Relaxed structures from a DFT study of the hcp Ru(0001) / 7.3 N atoms per nm² / CsCl-type NiAl(110) junction

They can include metastable forms and reference structures, such as a clean host or a free molecule. Learned potentials proposed many of the starting structures, and made any amorphous part.

The stack (33 Al, 6 N, 33 Ni and 65 Ru atoms), relaxed in r2SCAN under constraints:
137
Lattice="7.0849 0 0 2.4468 11.5407 0 0 0 33" pbc="T T F"
Ru 3.029 0.592 6.5
Ru 0.493 1.479 6.5
Ru 5.041 2.367 6.5
Ru 2.504 3.255 6.5
Ru 7.052 4.143 6.5
Ru 4.515 5.03 6.5
Ru 1.979 5.918 6.5
Ru 6.527 6.806 6.5
Ru 3.99 7.694 6.5
Ru 8.538 8.581 6.5
Ru 6.001 9.469 6.5
Ru 3.465 10.357 6.5
Ru 8.013 11.245 6.5
Ru 0.003 0 8.635
Ru 4.551 0.888 8.635
Ru 2.014 1.776 8.635
Ru 6.562 2.663 8.635
Ru 4.026 3.551 8.635
Ru 1.489 4.439 8.635
Ru 6.037 5.327 8.635
Ru 3.5 6.214 8.635
Ru 8.048 7.102 8.635
Ru 5.512 7.99 8.635
Ru 2.975 8.878 8.635
Ru 7.523 9.765 8.635
Ru 4.986 10.653 8.635
Ru 0.499 1.484 10.739
Ru 2.501 3.264 10.728
Ru 6.007 9.46 10.747
Ru 8.022 11.236 10.747
Ru 3.032 0.593 10.751
Ru 5.044 2.374 10.758
Ru 7.06 4.158 10.771
Ru 4.517 5.047 10.764
Ru 1.973 5.927 10.777
Ru 6.516 6.807 10.806
Ru 3.988 7.686 10.774
Ru 8.532 8.591 10.805
Ru 3.46 10.358 10.78
Ru 6.568 2.684 12.844
Ru 5.007 10.638 12.849
Ru 4.577 0.877 12.854
Ru 2.02 1.778 12.904
Ru 4.009 3.57 12.853
Ru 1.473 4.454 12.922
Ru 8.035 7.113 12.919
Ru 2.976 8.879 12.927
Ru 9.53 11.539 12.933
Ru 6.024 5.323 12.969
Ru 3.497 6.213 12.951
Ru 5.507 8.01 12.952
Ru 7.516 9.779 12.963
Ru 3.058 0.572 14.969
Ru 0.56 1.469 14.993
Ru 5.038 2.397 14.977
Ru 2.501 3.274 14.976
Ru 3.964 7.67 15.033
Ru 3.411 10.341 15.038
Ru 7.111 4.215 15.085
Ru 4.494 5.07 15.104
Ru 1.938 5.977 15.066
Ru 6.515 6.787 15.055
Ru 8.593 8.614 15.106
Ru 6.035 9.396 15.094
Ru 8.106 11.161 15.099
N 6.636 2.642 16.14
N 4.618 0.827 16.189
N 4.939 10.571 16.276
N 3.876 3.602 16.393
Al 1.757 0.606 17.108
Al 4.839 6.566 17.234
Al 2.455 4.789 17.287
Ni 7.266 5.822 17.336
Ni 2.448 7.396 17.275
Al 7.199 8.351 17.278
Ni 2.214 9.99 17.325
Ni 4.741 9.067 17.397
Al 4.451 2.108 17.529
Ni 6.99 3.383 17.693
N 0.373 0.13 18.239
N 2.694 1.779 18.275
Al 5.887 0.009 19.265
Al 1.016 1.745 19.32
Al 5.867 4.899 19.277
Ni 3.514 5.743 19.34
Al 8.284 6.669 19.345
Ni 5.909 7.376 19.279
Al 3.538 8.207 19.317
Ni 8.289 9.071 19.447
Al 5.97 9.844 19.372
Al 3.344 3.266 19.526
Ni 1.176 4.311 19.482
Ni 3.666 10.568 19.535
Ni 3.596 0.704 19.611
Ni 5.681 2.466 19.551
Ni 7.012 0.886 21.421
Al 7.015 3.364 21.417
Ni 4.676 4.173 21.406
Ni 7.041 5.828 21.39
Al 4.703 6.621 21.373
Ni 2.349 7.45 21.398
Al 7.058 8.269 21.404
Ni 4.689 9.075 21.412
Al 2.355 9.918 21.446
Ni 7.128 10.754 21.381
Al 2.273 0.008 21.466
Al 4.639 1.685 21.514
Ni 2.217 2.5 21.486
Al 2.321 5.003 21.456
Al 5.81 0.048 23.441
Ni 3.455 0.872 23.441
Al 1.099 1.697 23.441
Ni 5.829 2.521 23.441
Al 3.473 3.345 23.441
Ni 1.118 4.17 23.441
Al 5.847 4.994 23.441
Ni 3.491 5.818 23.441
Al 8.221 6.643 23.441
Ni 5.865 7.467 23.441
Al 3.51 8.291 23.441
Ni 8.239 9.116 23.441
Al 5.883 9.94 23.441
Ni 3.528 10.764 23.441
Al 2.268 0.048 25.458
Ni 6.997 0.872 25.458
Al 4.642 1.697 25.458
Ni 2.286 2.521 25.458
Al 7.016 3.345 25.458
Ni 4.66 4.17 25.458
Al 2.304 4.994 25.458
Ni 7.034 5.818 25.458
Al 4.678 6.643 25.458
Ni 2.323 7.467 25.458
Al 7.052 8.291 25.458
Ni 4.697 9.116 25.458
Al 2.341 9.94 25.458
Ni 7.07 10.764 25.458

The stack (35 Al, 6 N, 35 Ni and 65 Ru atoms), relaxed in r2SCAN under constraints:
141
Lattice="7.0849 0 0 2.4468 11.5407 0 0 0 33" pbc="T T F"
Ru 3.029 0.592 6.5
Ru 0.493 1.479 6.5
Ru 5.041 2.367 6.5
Ru 2.504 3.255 6.5
Ru 7.052 4.143 6.5
Ru 4.515 5.03 6.5
Ru 1.979 5.918 6.5
Ru 6.527 6.806 6.5
Ru 3.99 7.694 6.5
Ru 8.538 8.581 6.5
Ru 6.001 9.469 6.5
Ru 3.465 10.357 6.5
Ru 8.013 11.245 6.5
Ru 0.003 0 8.635
Ru 4.551 0.888 8.635
Ru 2.014 1.776 8.635
Ru 6.562 2.663 8.635
Ru 4.026 3.551 8.635
Ru 1.489 4.439 8.635
Ru 6.037 5.327 8.635
Ru 3.5 6.214 8.635
Ru 8.048 7.102 8.635
Ru 5.512 7.99 8.635
Ru 2.975 8.878 8.635
Ru 7.523 9.765 8.635
Ru 4.986 10.653 8.635
Ru 4.513 5.023 10.75
Ru 3.983 7.692 10.735
Ru 3.033 0.599 10.79
Ru 0.495 1.478 10.777
Ru 5.042 2.353 10.78
Ru 2.504 3.245 10.789
Ru 7.052 4.136 10.778
Ru 1.971 5.92 10.753
Ru 6.533 6.806 10.757
Ru 8.532 8.589 10.759
Ru 6.011 9.48 10.765
Ru 3.457 10.375 10.751
Ru 8.012 11.252 10.765
Ru 5.502 7.977 12.842
Ru 0.002 0.01 12.949
Ru 6.577 2.655 12.935
Ru 4.028 3.529 12.913
Ru 1.494 4.434 12.888
Ru 6.043 5.318 12.88
Ru 3.483 6.209 12.873
Ru 8.049 7.107 12.921
Ru 2.974 8.906 12.859
Ru 7.541 9.768 12.928
Ru 4.959 10.671 12.884
Ru 4.532 0.883 12.976
Ru 2.018 1.761 12.961
Ru 3.919 7.637 14.934
Ru 5.055 2.325 15.034
Ru 2.506 3.315 15.029
Ru 7.071 4.13 15.029
Ru 4.497 4.995 14.969
Ru 1.978 5.895 15.02
Ru 6.551 6.753 14.963
Ru 6.028 9.487 14.952
Ru 0.477 1.534 15.077
Ru 8.491 8.563 15.12
Ru 3.407 10.396 15.111
Ru 8 11.275 15.111
Ru 3.026 0.619 15.158
N 5.443 7.952 16.113
N 5.013 10.558 16.345
N 2.946 8.843 16.35
N 5.832 4.71 16.543
Al 4.231 3.657 17.227
Al 7.05 7.919 17.181
Al 6.553 0.789 17.343
Al 1.825 2.39 17.295
Al 2.391 7.133 17.288
Ni 2.271 4.764 17.368
Ni 7.202 5.634 17.354
Ni 4.756 5.949 17.427
Al 6.724 10.642 17.416
Ni 4.227 1.405 17.478
Ni 6.587 3.194 17.468
Al 4.462 8.977 17.503
Ni 9.017 9.921 17.558
Ni 1.801 0.084 17.654
N 3.934 7.362 18.413
N 6.157 8.997 18.405
Ni 0.688 1.698 19.403
Ni 3.126 3.32 19.435
Al 7.909 4.166 19.375
Ni 5.41 0.016 19.468
Al 3.062 0.905 19.542
Al 5.435 2.445 19.477
Ni 5.582 4.893 19.546
Al 3.23 5.772 19.492
Ni 7.959 6.633 19.486
Al 5.539 7.39 19.527
Al 7.772 9.122 19.577
Al 3.076 10.788 19.564
Ni 2.951 8.388 19.713
Ni 5.378 10.087 19.772
Al 6.624 0.857 21.521
Ni 4.271 1.695 21.543
Al 1.916 2.504 21.501
Ni 6.678 3.309 21.473
Al 4.322 4.132 21.512
Ni 1.969 4.962 21.499
Al 6.706 5.765 21.517
Ni 1.906 0.031 21.567
Ni 4.348 6.591 21.579
Al 1.925 7.405 21.587
Ni 6.645 8.235 21.581
Al 4.291 9.079 21.613
Ni 9.022 9.906 21.559
Al 6.717 10.77 21.594
Ni 5.448 0.007 23.562
Al 3.092 0.831 23.562
Ni 0.737 1.656 23.562
Al 5.466 2.48 23.562
Ni 3.111 3.304 23.562
Al 7.84 4.129 23.562
Ni 5.484 4.953 23.562
Al 3.129 5.777 23.562
Ni 7.858 6.602 23.562
Al 5.503 7.426 23.562
Ni 3.147 8.25 23.562
Al 7.876 9.075 23.562
Ni 5.521 9.899 23.562
Al 3.165 10.723 23.562
Ni 1.905 0.007 25.579
Al 6.635 0.831 25.579
Ni 4.279 1.656 25.579
Al 1.924 2.48 25.579
Ni 6.653 3.304 25.579
Al 4.297 4.129 25.579
Ni 1.942 4.953 25.579
Al 6.671 5.777 25.579
Ni 4.316 6.602 25.579
Al 1.96 7.426 25.579
Ni 6.689 8.25 25.579
Al 4.334 9.075 25.579
Ni 9.063 9.899 25.579
Al 6.708 10.723 25.579

One of the parted halves (6 Al, 5 N, 6 Ni and 65 Ru atoms), relaxed in r2SCAN with the first 26 atoms held:
82
Lattice="7.0849 0 0 2.4468 11.5407 0 0 0 33" pbc="T T F"
Ru 3.029 0.592 6.5
Ru 0.493 1.479 6.5
Ru 5.041 2.367 6.5
Ru 2.504 3.255 6.5
Ru 7.052 4.143 6.5
Ru 4.515 5.03 6.5
Ru 1.979 5.918 6.5
Ru 6.527 6.806 6.5
Ru 3.99 7.694 6.5
Ru 8.538 8.581 6.5
Ru 6.001 9.469 6.5
Ru 3.465 10.357 6.5
Ru 8.013 11.245 6.5
Ru 0.003 0 8.635
Ru 4.551 0.888 8.635
Ru 2.014 1.776 8.635
Ru 6.562 2.663 8.635
Ru 4.026 3.551 8.635
Ru 1.489 4.439 8.635
Ru 6.037 5.327 8.635
Ru 3.5 6.214 8.635
Ru 8.048 7.102 8.635
Ru 5.512 7.99 8.635
Ru 2.975 8.878 8.635
Ru 7.523 9.765 8.635
Ru 4.986 10.653 8.635
Ru 3.031 0.593 10.761
Ru 0.482 1.476 10.756
Ru 5.043 2.364 10.768
Ru 2.501 3.263 10.752
Ru 7.045 4.152 10.766
Ru 4.525 5.034 10.771
Ru 1.973 5.933 10.778
Ru 6.533 6.815 10.781
Ru 3.996 7.697 10.782
Ru 8.529 8.588 10.788
Ru 6.012 9.457 10.786
Ru 3.464 10.353 10.779
Ru 8.004 11.231 10.78
Ru 4.542 0.891 12.912
Ru 2.007 1.768 12.864
Ru 6.557 2.683 12.904
Ru 4.028 3.547 12.893
Ru 1.478 4.458 12.889
Ru 6.051 5.336 12.933
Ru 3.5 6.213 12.889
Ru 2.963 8.859 12.93
Ru 5.004 10.656 12.891
Ru 9.513 11.533 12.909
Ru 8.046 7.12 12.97
Ru 5.508 7.983 12.978
Ru 7.508 9.765 12.998
Ru 2.963 0.635 14.946
Ru 0.469 1.46 14.936
Ru 2.483 3.248 14.918
Ru 3.479 10.37 14.914
Ru 5.044 2.371 14.984
Ru 7.042 4.092 15.042
Ru 4.508 5.007 14.965
Ru 2.009 5.92 14.998
Ru 3.953 7.628 15.023
Ru 6.544 6.786 15.095
Ru 8.584 8.648 15.103
Ru 5.917 9.485 15.077
Ru 8.002 11.298 15.062
Ni 1.859 1.82 16.959
Ni 1.602 4.365 17.005
Ni 4.767 11 17.016
Ni 4.164 1.064 17.055
N 7.059 3.561 17.11
Ni 3.518 5.822 17.061
Ni 6.445 1.867 17.208
Al 3.765 3.399 17.182
Al 5.901 5.057 17.226
Al 2.559 10.47 17.229
Al 8.491 7.098 17.275
Al 5.15 7.731 17.271
N 5.721 0.102 17.356
N 6.687 6.694 17.379
N 8.656 8.916 17.425
Al 7.169 10.006 17.36
N 5.469 9.475 17.679

One of the parted halves (28 Al, 1 N and 28 Ni atoms), relaxed in r2SCAN with the first 28 atoms held:
57
Lattice="7.0849 0 0 2.4468 11.5407 0 0 0 33" pbc="T T F"
Al 3.481 0.479 23.42
Ni 1.126 1.303 23.42
Al 5.855 2.127 23.42
Ni 3.499 2.952 23.42
Al 1.144 3.776 23.42
Ni 5.873 4.6 23.42
Al 3.518 5.425 23.42
Ni 8.247 6.249 23.42
Al 5.891 7.073 23.42
Ni 3.536 7.898 23.42
Al 8.265 8.722 23.42
Ni 5.91 9.546 23.42
Al 3.554 10.371 23.42
Ni 8.283 11.195 23.42
Al 7.024 0.479 25.438
Ni 4.668 1.303 25.438
Al 2.312 2.127 25.438
Ni 7.042 2.952 25.438
Al 4.686 3.776 25.438
Ni 2.331 4.6 25.438
Al 7.06 5.425 25.438
Ni 4.704 6.249 25.438
Al 2.349 7.073 25.438
Ni 7.078 7.898 25.438
Al 4.723 8.722 25.438
Ni 2.367 9.546 25.438
Al 7.097 10.371 25.438
Ni 4.741 11.195 25.438
N 2.312 2.127 19.004
Al 3.423 0.543 19.306
Al 5.854 2.128 19.331
Al 1.2 3.713 19.304
Al 3.575 5.523 19.31
Al 5.907 7.1 19.319
Al 8.248 8.695 19.319
Al 3.496 10.274 19.311
Ni 0.854 1.075 19.422
Ni 3.769 3.18 19.424
Ni 5.936 4.595 19.498
Ni 8.235 6.183 19.494
Ni 3.536 7.899 19.512
Ni 5.921 9.613 19.494
Ni 8.219 11.201 19.498
Al 2.311 2.128 21.319
Al 6.985 0.458 21.447
Ni 4.636 1.303 21.434
Ni 7.072 2.952 21.433
Al 4.724 3.797 21.448
Ni 2.334 4.587 21.414
Al 7.073 5.425 21.424
Ni 4.718 6.26 21.438
Al 2.346 7.065 21.4
Ni 7.077 7.897 21.425
Al 4.725 8.731 21.4
Ni 2.353 9.536 21.437
Al 7.084 10.37 21.424
Ni 4.74 11.209 21.415

One of the parted halves (6 Al, 6 N, 6 Ni and 65 Ru atoms), relaxed in r2SCAN with the first 26 atoms held:
83
Lattice="7.0849 0 0 2.4468 11.5407 0 0 0 33" pbc="T T F"
Ru 3.029 0.592 6.5
Ru 0.493 1.479 6.5
Ru 5.041 2.367 6.5
Ru 2.504 3.255 6.5
Ru 7.052 4.143 6.5
Ru 4.515 5.03 6.5
Ru 1.979 5.918 6.5
Ru 6.527 6.806 6.5
Ru 3.99 7.694 6.5
Ru 8.538 8.581 6.5
Ru 6.001 9.469 6.5
Ru 3.465 10.357 6.5
Ru 8.013 11.245 6.5
Ru 0.003 0 8.635
Ru 4.551 0.888 8.635
Ru 2.014 1.776 8.635
Ru 6.562 2.663 8.635
Ru 4.026 3.551 8.635
Ru 1.489 4.439 8.635
Ru 6.037 5.327 8.635
Ru 3.5 6.214 8.635
Ru 8.048 7.102 8.635
Ru 5.512 7.99 8.635
Ru 2.975 8.878 8.635
Ru 7.523 9.765 8.635
Ru 4.986 10.653 8.635
Ru 3.032 0.591 10.764
Ru 0.482 1.477 10.762
Ru 5.043 2.365 10.771
Ru 2.501 3.261 10.758
Ru 7.045 4.148 10.771
Ru 4.524 5.031 10.768
Ru 1.971 5.934 10.777
Ru 6.53 6.813 10.78
Ru 3.996 7.696 10.783
Ru 8.527 8.588 10.787
Ru 6.007 9.457 10.787
Ru 3.464 10.353 10.777
Ru 8.002 11.232 10.781
Ru 4.543 0.901 12.916
Ru 2.006 1.769 12.871
Ru 6.551 2.671 12.915
Ru 4.028 3.547 12.898
Ru 1.482 4.457 12.891
Ru 6.053 5.335 12.932
Ru 3.499 6.211 12.883
Ru 2.962 8.87 12.92
Ru 4.996 10.654 12.892
Ru 9.512 11.535 12.903
Ru 8.043 7.123 12.965
Ru 5.508 7.983 12.974
Ru 7.503 9.763 12.985
Ru 2.991 0.64 14.936
Ru 2.47 3.243 14.924
Ru 3.465 10.375 14.906
Ru 0.491 1.457 14.951
Ru 5.03 2.365 15
Ru 7.059 4.088 15.029
Ru 4.516 5.018 14.962
Ru 2.005 5.927 14.991
Ru 3.94 7.627 14.995
Ru 8.002 11.313 15.036
Ru 6.54 6.787 15.09
Ru 8.578 8.647 15.092
Ru 5.874 9.476 15.086
Ni 1.606 4.468 17.008
Ni 3.52 5.908 17.041
Al 3.789 3.539 17.118
N 7.143 3.517 17.146
Ni 4.634 11.124 17.148
Ni 6.356 1.884 17.178
Ni 1.724 2.032 17.228
Al 5.963 5.033 17.211
Al 2.48 10.475 17.183
N 5.622 0.114 17.291
Ni 4.038 1.195 17.312
Al 8.482 7.11 17.287
Al 5.124 7.702 17.255
Al 7.149 10.012 17.287
N 6.678 6.7 17.396
N 8.616 8.925 17.434
N 5.444 9.484 17.387
N 2.57 0.891 18.239

One of the parted halves (6 Al, 4 N, 6 Ni and 65 Ru atoms), relaxed in r2SCAN with the first 26 atoms held:
81
Lattice="7.0849 0 0 2.4468 11.5407 0 0 0 33" pbc="T T F"
Ru 3.029 0.592 6.5
Ru 0.493 1.479 6.5
Ru 5.041 2.367 6.5
Ru 2.504 3.255 6.5
Ru 7.052 4.143 6.5
Ru 4.515 5.03 6.5
Ru 1.979 5.918 6.5
Ru 6.527 6.806 6.5
Ru 3.99 7.694 6.5
Ru 8.538 8.581 6.5
Ru 6.001 9.469 6.5
Ru 3.465 10.357 6.5
Ru 8.013 11.245 6.5
Ru 0.003 0 8.635
Ru 4.551 0.888 8.635
Ru 2.014 1.776 8.635
Ru 6.562 2.663 8.635
Ru 4.026 3.551 8.635
Ru 1.489 4.439 8.635
Ru 6.037 5.327 8.635
Ru 3.5 6.214 8.635
Ru 8.048 7.102 8.635
Ru 5.512 7.99 8.635
Ru 2.975 8.878 8.635
Ru 7.523 9.765 8.635
Ru 4.986 10.653 8.635
Ru 3.019 0.591 10.767
Ru 0.487 1.482 10.765
Ru 5.036 2.371 10.769
Ru 2.498 3.259 10.762
Ru 7.045 4.146 10.776
Ru 4.519 5.03 10.769
Ru 1.972 5.928 10.776
Ru 6.53 6.809 10.782
Ru 3.991 7.699 10.776
Ru 8.533 8.582 10.789
Ru 6.007 9.457 10.772
Ru 3.457 10.353 10.771
Ru 8.009 11.238 10.767
Ru 4.527 0.889 12.873
Ru 1.994 1.763 12.899
Ru 6.549 2.66 12.915
Ru 4.018 3.552 12.903
Ru 1.48 4.456 12.906
Ru 3.502 6.218 12.89
Ru 5.51 7.976 12.934
Ru 2.962 8.878 12.944
Ru 7.521 9.777 12.948
Ru 4.984 10.642 12.887
Ru 9.515 11.538 12.898
Ru 6.043 5.319 12.95
Ru 8.046 7.112 12.96
Ru 2.463 3.257 14.946
Ru 2.936 0.572 15.01
Ru 0.456 1.48 14.979
Ru 4.998 2.337 14.97
Ru 7.061 4.084 15.021
Ru 4.509 5.034 14.994
Ru 2.003 5.932 14.997
Ru 3.988 7.655 15.019
Ru 5.992 9.446 14.984
Ru 3.459 10.37 14.964
Ru 8.011 11.324 15.006
Ru 6.541 6.773 15.081
Ru 8.529 8.617 15.084
N 2.388 0.689 16.979
Ni 3.572 6.138 17.033
Ni 4.213 0.967 17.069
Ni 6.138 2.466 17.094
Al 3.871 3.511 17.121
Ni 1.745 4.606 17.073
Al 3.19 9.065 17.101
Ni 5.101 10.481 17.094
Ni 1.607 2.239 17.243
Al 6.073 4.966 17.23
Al 5.463 8.022 17.161
Al 7.446 10.161 17.152
Al 8.357 7.007 17.345
N 7.441 3.601 17.577
N 6.58 6.664 17.572
N 8.569 8.811 17.592

One of the parted halves (28 Al, 2 N and 28 Ni atoms), relaxed in r2SCAN with the first 28 atoms held:
58
Lattice="7.0849 0 0 2.4468 11.5407 0 0 0 33" pbc="T T F"
Al 3.481 0.479 23.42
Ni 1.126 1.303 23.42
Al 5.855 2.127 23.42
Ni 3.499 2.952 23.42
Al 1.144 3.776 23.42
Ni 5.873 4.6 23.42
Al 3.518 5.425 23.42
Ni 8.247 6.249 23.42
Al 5.891 7.073 23.42
Ni 3.536 7.898 23.42
Al 8.265 8.722 23.42
Ni 5.91 9.546 23.42
Al 3.554 10.371 23.42
Ni 8.283 11.195 23.42
Al 7.024 0.479 25.438
Ni 4.668 1.303 25.438
Al 2.312 2.127 25.438
Ni 7.042 2.952 25.438
Al 4.686 3.776 25.438
Ni 2.331 4.6 25.438
Al 7.06 5.425 25.438
Ni 4.704 6.249 25.438
Al 2.349 7.073 25.438
Ni 7.078 7.898 25.438
Al 4.723 8.722 25.438
Ni 2.367 9.546 25.438
Al 7.097 10.371 25.438
Ni 4.741 11.195 25.438
N 4.696 3.761 18.954
N 4.715 8.736 18.955
Al 3.481 0.478 19.335
Al 5.809 2.195 19.293
Al 1.096 3.764 19.327
Al 3.509 5.264 19.298
Al 5.901 7.235 19.297
Al 8.315 8.733 19.325
Al 3.602 10.302 19.293
Ni 3.21 2.767 19.428
Ni 6.095 4.884 19.411
Ni 3.315 7.615 19.413
Ni 6.201 9.732 19.429
Ni 1.068 1.265 19.488
Ni 8.248 6.249 19.498
Ni 8.342 11.232 19.489
Al 4.682 3.779 21.33
Al 4.728 8.718 21.331
Al 7.024 0.479 21.44
Ni 4.686 1.328 21.421
Al 2.274 2.1 21.448
Ni 7.009 2.944 21.429
Ni 2.34 4.592 21.43
Ni 4.704 6.249 21.378
Ni 7.07 7.906 21.429
Ni 2.4 9.554 21.429
Al 7.135 10.397 21.448
Ni 4.723 11.17 21.422
Al 7.076 5.438 21.455
Al 2.333 7.06 21.456

One of the parted halves (6 Al, 6 N, 6 Ni and 65 Ru atoms), relaxed in r2SCAN with the first 26 atoms held:
83
Lattice="7.0849 0 0 2.4468 11.5407 0 0 0 33" pbc="T T F"
Ru 3.029 0.592 6.5
Ru 0.493 1.479 6.5
Ru 5.041 2.367 6.5
Ru 2.504 3.255 6.5
Ru 7.052 4.143 6.5
Ru 4.515 5.03 6.5
Ru 1.979 5.918 6.5
Ru 6.527 6.806 6.5
Ru 3.99 7.694 6.5
Ru 8.538 8.581 6.5
Ru 6.001 9.469 6.5
Ru 3.465 10.357 6.5
Ru 8.013 11.245 6.5
Ru 0.003 0 8.635
Ru 4.551 0.888 8.635
Ru 2.014 1.776 8.635
Ru 6.562 2.663 8.635
Ru 4.026 3.551 8.635
Ru 1.489 4.439 8.635
Ru 6.037 5.327 8.635
Ru 3.5 6.214 8.635
Ru 8.048 7.102 8.635
Ru 5.512 7.99 8.635
Ru 2.975 8.878 8.635
Ru 7.523 9.765 8.635
Ru 4.986 10.653 8.635
Ru 3.026 0.591 10.771
Ru 0.482 1.476 10.767
Ru 5.036 2.364 10.77
Ru 2.503 3.261 10.758
Ru 7.043 4.153 10.77
Ru 4.526 5.031 10.768
Ru 1.978 5.933 10.774
Ru 6.526 6.812 10.78
Ru 4 7.698 10.784
Ru 8.526 8.59 10.783
Ru 6.006 9.464 10.784
Ru 3.462 10.358 10.78
Ru 8.001 11.236 10.78
Ru 4.518 0.892 12.936
Ru 2.007 1.768 12.873
Ru 6.537 2.679 12.907
Ru 4.031 3.557 12.905
Ru 1.478 4.452 12.886
Ru 6.053 5.335 12.942
Ru 3.515 6.217 12.891
Ru 8.051 7.111 12.942
Ru 2.965 8.865 12.909
Ru 4.99 10.656 12.918
Ru 9.509 11.538 12.913
Ru 5.519 7.989 12.976
Ru 7.508 9.772 12.97
Ru 0.477 1.492 14.918
Ru 2.499 3.259 14.925
Ru 3.472 10.33 14.939
Ru 2.919 0.626 14.988
Ru 5.014 2.39 14.999
Ru 7.062 4.091 15.027
Ru 4.53 5.027 14.983
Ru 2.043 5.948 14.968
Ru 3.962 7.663 15.018
Ru 8.572 8.628 15.042
Ru 7.986 11.327 15.046
Ru 6.591 6.748 15.073
Ru 5.928 9.502 15.066
Ni 4.031 1.067 17.049
Ni 1.711 4.535 16.954
Ni 1.689 2.104 17.061
Ni 3.622 5.945 17.108
Al 2.937 11.534 17.115
Ni 6.312 1.985 17.228
N 7.353 3.47 17.215
Al 1.514 7.087 17.193
Al 5.396 7.67 17.198
N 8.846 8.906 17.242
Ni 3.607 9.294 17.23
Al 7.357 10.007 17.246
N 5.637 0.183 17.305
Al 3.81 3.35 17.279
N 5.58 9.496 17.264
Al 6.188 4.931 17.443
N 6.853 6.627 17.449
N 4.539 4.771 18.155

One of the parted halves (28 Al and 28 Ni atoms), relaxed in r2SCAN with the first 28 atoms held:
56
Lattice="7.0849 0 0 2.4468 11.5407 0 0 0 33" pbc="T T F"
Al 3.481 0.479 23.42
Ni 1.126 1.303 23.42
Al 5.855 2.127 23.42
Ni 3.499 2.952 23.42
Al 1.144 3.776 23.42
Ni 5.873 4.6 23.42
Al 3.518 5.425 23.42
Ni 8.247 6.249 23.42
Al 5.891 7.073 23.42
Ni 3.536 7.898 23.42
Al 8.265 8.722 23.42
Ni 5.91 9.546 23.42
Al 3.554 10.371 23.42
Ni 8.283 11.195 23.42
Al 7.024 0.479 25.438
Ni 4.668 1.303 25.438
Al 2.312 2.127 25.438
Ni 7.042 2.952 25.438
Al 4.686 3.776 25.438
Ni 2.331 4.6 25.438
Al 7.06 5.425 25.438
Ni 4.704 6.249 25.438
Al 2.349 7.073 25.438
Ni 7.078 7.898 25.438
Al 4.723 8.722 25.438
Ni 2.367 9.546 25.438
Al 7.097 10.371 25.438
Ni 4.741 11.195 25.438
Al 3.482 0.479 19.327
Al 5.855 2.129 19.324
Al 1.142 3.776 19.328
Al 3.517 5.426 19.324
Al 5.891 7.073 19.328
Al 8.264 8.723 19.327
Al 3.555 10.371 19.324
Ni 1.125 1.303 19.506
Ni 3.498 2.951 19.507
Ni 5.871 4.599 19.507
Ni 8.247 6.249 19.507
Ni 3.536 7.899 19.507
Ni 5.91 9.546 19.507
Ni 8.285 11.198 19.507
Al 7.024 0.481 21.404
Ni 4.665 1.304 21.439
Al 2.31 2.128 21.404
Ni 7.04 2.954 21.437
Al 4.686 3.776 21.403
Ni 2.333 4.603 21.436
Al 7.058 5.425 21.404
Ni 4.7 6.249 21.437
Al 2.348 7.076 21.404
Ni 7.077 7.897 21.439
Al 4.723 8.722 21.404
Ni 2.37 9.55 21.436
Al 7.099 10.371 21.403
Ni 4.744 11.194 21.435

One of the parted halves (6 Al, 5 N, 6 Ni and 65 Ru atoms), relaxed in r2SCAN with the first 26 atoms held:
82
Lattice="7.0849 0 0 2.4468 11.5407 0 0 0 33" pbc="T T F"
Ru 3.029 0.592 6.5
Ru 0.493 1.479 6.5
Ru 5.041 2.367 6.5
Ru 2.504 3.255 6.5
Ru 7.052 4.143 6.5
Ru 4.515 5.03 6.5
Ru 1.979 5.918 6.5
Ru 6.527 6.806 6.5
Ru 3.99 7.694 6.5
Ru 8.538 8.581 6.5
Ru 6.001 9.469 6.5
Ru 3.465 10.357 6.5
Ru 8.013 11.245 6.5
Ru 0.003 0 8.635
Ru 4.551 0.888 8.635
Ru 2.014 1.776 8.635
Ru 6.562 2.663 8.635
Ru 4.026 3.551 8.635
Ru 1.489 4.439 8.635
Ru 6.037 5.327 8.635
Ru 3.5 6.214 8.635
Ru 8.048 7.102 8.635
Ru 5.512 7.99 8.635
Ru 2.975 8.878 8.635
Ru 7.523 9.765 8.635
Ru 4.986 10.653 8.635
Ru 3.028 0.588 10.77
Ru 0.482 1.472 10.768
Ru 5.038 2.362 10.768
Ru 2.503 3.259 10.753
Ru 7.046 4.149 10.769
Ru 4.526 5.032 10.767
Ru 1.979 5.934 10.771
Ru 6.53 6.815 10.781
Ru 4 7.699 10.788
Ru 8.527 8.589 10.785
Ru 6.008 9.464 10.787
Ru 3.462 10.356 10.782
Ru 8.003 11.235 10.782
Ru 4.519 0.889 12.935
Ru 2.006 1.764 12.873
Ru 6.544 2.678 12.902
Ru 4.028 3.554 12.895
Ru 1.488 4.458 12.879
Ru 6.057 5.332 12.926
Ru 3.516 6.213 12.892
Ru 8.055 7.114 12.945
Ru 2.962 8.867 12.919
Ru 4.989 10.651 12.918
Ru 9.51 11.534 12.919
Ru 5.518 7.986 12.978
Ru 7.51 9.769 12.976
Ru 0.476 1.494 14.927
Ru 2.489 3.251 14.918
Ru 2.926 0.618 14.984
Ru 5.023 2.387 14.989
Ru 7.085 4.088 15.022
Ru 4.545 5.016 14.97
Ru 2.041 5.937 14.968
Ru 3.967 7.654 15.026
Ru 3.47 10.332 14.951
Ru 7.979 11.33 15.049
Ru 6.585 6.76 15.073
Ru 8.569 8.621 15.06
Ru 5.919 9.489 15.066
Ni 1.699 4.561 17.016
Al 0.419 0.023 17.115
Ni 3.991 1.153 17.055
Ni 1.639 2.141 17.06
Ni 3.652 5.923 17.055
Al 3.797 3.483 17.176
N 7.278 3.537 17.166
Al 6.024 4.982 17.223
Al 5.367 7.652 17.245
N 8.802 8.907 17.249
Ni 3.57 9.3 17.239
Al 7.316 10.026 17.247
N 5.574 0.215 17.313
Ni 6.241 2.06 17.264
Al 1.52 7.074 17.26
N 5.549 9.481 17.264
N 6.836 6.606 17.462
